Relaxed surfaces of Sc3RuC4 (Immm)

Miller indices refer to the conventional cell with roughly a = 3.3 Å, b = 4.5 Å, c = 12.3 Å. A slab's termination, or an adsorbate's site, needn't be the most stable one. Unless it was free, the lattice is the bulk crystal's, which may come from another functional.

A (001) slab (8 C, 2 Ru and 6 Sc atoms), relaxed in PBEsol:
16
Lattice="3.2798 0 0 0 4.4676 0 0 0 25.6922" pbc="T T F"
Sc 1.64 0 7.595
C 0 1.535 8.157
C 0 2.933 8.157
Ru 0 0 9.783
Sc 1.64 2.234 9.788
C 0 1.518 11.356
C 0 2.95 11.356
Sc 1.64 0 12.11
Sc 0 2.234 13.582
C 1.64 0.716 14.336
C 1.64 3.752 14.336
Sc 0 0 15.904
Ru 1.64 2.234 15.909
C 1.64 0.699 17.535
C 1.64 3.769 17.535
Sc 0 2.234 18.097

A (001) slab with Sc2 beyond the crystal's formula (16 C, 4 Ru and 14 Sc atoms), relaxed in PBEsol:
34
Lattice="3.2798 0 0 0 8.9352 0 0 0 28.6421" pbc="T T F"
Sc 1.64 0 7.629
Sc 0 2.345 9.018
Sc 0 6.59 9.018
C 1.64 0.738 9.67
C 1.64 3.772 9.699
C 1.64 5.163 9.698
C 1.64 8.197 9.67
Sc 0 -0.001 11.221
Ru 1.64 2.227 11.265
Sc 0 4.468 11.304
Ru 1.64 6.708 11.267
C 1.64 0.716 12.82
C 1.64 3.749 12.839
C 1.64 5.188 12.84
C 1.64 8.218 12.822
Sc 0 2.227 13.587
Sc 0 6.708 13.591
Sc 1.64 4.474 15.055
Sc 1.64 8.929 15.051
C 0 1.513 15.802
C 0 2.953 15.803
C 0 5.986 15.822
C 0 7.419 15.821
Sc 1.64 2.233 17.338
Ru 0 4.474 17.377
Sc 1.64 6.702 17.421
Ru 0 8.929 17.376
C 0 1.538 18.944
C 0 2.929 18.943
C 0 5.964 18.972
C 0 7.439 18.972
Sc 1.64 0.112 19.625
Sc 1.64 4.356 19.625
Sc 0 6.702 21.013

A (001) slab with C4Sc6 beyond the crystal's formula (20 C, 4 Ru and 18 Sc atoms), relaxed in PBEsol:
42
Lattice="3.2798 0 0 0 8.9352 0 0 0 33.3008" pbc="T T F"
Sc 0 0 7.922
C 1.64 0.797 9.106
C 1.64 8.139 9.106
Sc 0 2.229 9.829
Sc 0 6.707 9.829
Sc 1.64 0 11.272
Sc 1.64 4.467 11.422
C 0 1.507 12.011
C 0 2.937 12.011
C 0 5.998 12.011
C 0 7.428 12.011
Ru 0 0 13.581
Sc 1.64 2.225 13.595
Ru 0 4.467 13.603
Sc 1.64 6.711 13.594
C 0 1.516 15.158
C 0 2.952 15.164
C 0 5.983 15.162
C 0 7.42 15.155
Sc 1.64 0.001 15.914
Sc 1.64 4.466 15.923
Sc 0 2.232 17.387
Sc 0 6.703 17.378
C 1.64 0.718 18.143
C 1.64 3.749 18.145
C 1.64 5.186 18.139
C 1.64 8.218 18.137
Sc 0 0.009 19.706
Ru 1.64 2.234 19.72
Sc 0 4.459 19.706
Ru 1.64 6.702 19.697
C 1.64 0.727 21.29
C 1.64 3.741 21.29
C 1.64 5.171 21.289
C 1.64 8.232 21.289
Sc 0 6.702 21.879
Sc 0 2.234 22.029
Sc 1.64 0.005 23.471
Sc 1.64 4.462 23.471
C 0 1.437 24.195
C 0 3.031 24.195
Sc 1.64 2.234 25.379

A (001) slab with C2Ru2Sc6 beyond the crystal's formula (18 C, 6 Ru and 18 Sc atoms), relaxed in PBEsol:
42
Lattice="3.2798 0 0 0 8.9352 0 0 0 31.8258" pbc="T T F"
Sc 1.64 5.158 7.719
Sc 1.64 8.242 7.718
C 0 6.701 8.386
Sc 1.64 2.233 9.543
Ru 0 4.558 9.717
Ru 0 8.844 9.716
Sc 1.64 6.701 10.133
C 0 1.523 11.167
C 0 2.943 11.167
C 0 5.968 11.507
C 0 7.434 11.507
Sc 1.64 0.043 12.109
Sc 1.64 4.424 12.109
Sc 0 2.233 13.557
Sc 0 6.701 13.635
C 1.64 0.731 14.332
C 1.64 3.736 14.333
C 1.64 5.165 14.342
C 1.64 8.238 14.342
Sc 0 0.018 15.913
Ru 1.64 2.234 15.913
Sc 0 4.449 15.913
Ru 1.64 6.701 15.913
C 1.64 0.732 17.493
C 1.64 3.736 17.493
C 1.64 5.165 17.484
C 1.64 8.238 17.484
Sc 0 6.702 18.19
Sc 0 2.234 18.269
Sc 1.64 0.044 19.716
Sc 1.64 4.424 19.717
C 0 5.969 20.319
C 0 7.435 20.319
C 0 1.524 20.658
C 0 2.945 20.658
Sc 1.64 6.702 21.693
Ru 0 4.559 22.11
Ru 0 8.845 22.109
Sc 1.64 2.235 22.283
C 0 6.702 23.44
Sc 1.64 5.16 24.107
Sc 1.64 8.245 24.107

A (001) slab with C4Sc2 beyond the crystal's formula (8 C, 1 Ru and 5 Sc atoms), relaxed in PBEsol:
14
Lattice="3.2798 0 0 0 4.4676 0 0 0 24.0132" pbc="T T F"
C 0 1.593 7.584
C 0 2.874 7.584
Sc 1.64 0 8.114
Sc 0 2.234 9.814
C 1.64 0.71 10.406
C 1.64 3.758 10.406
Sc 0 0 12.007
Ru 1.64 2.234 12.007
C 1.64 0.71 13.607
C 1.64 3.758 13.607
Sc 0 2.234 14.199
Sc 1.64 0 15.9
C 0 1.593 16.43
C 0 2.874 16.43
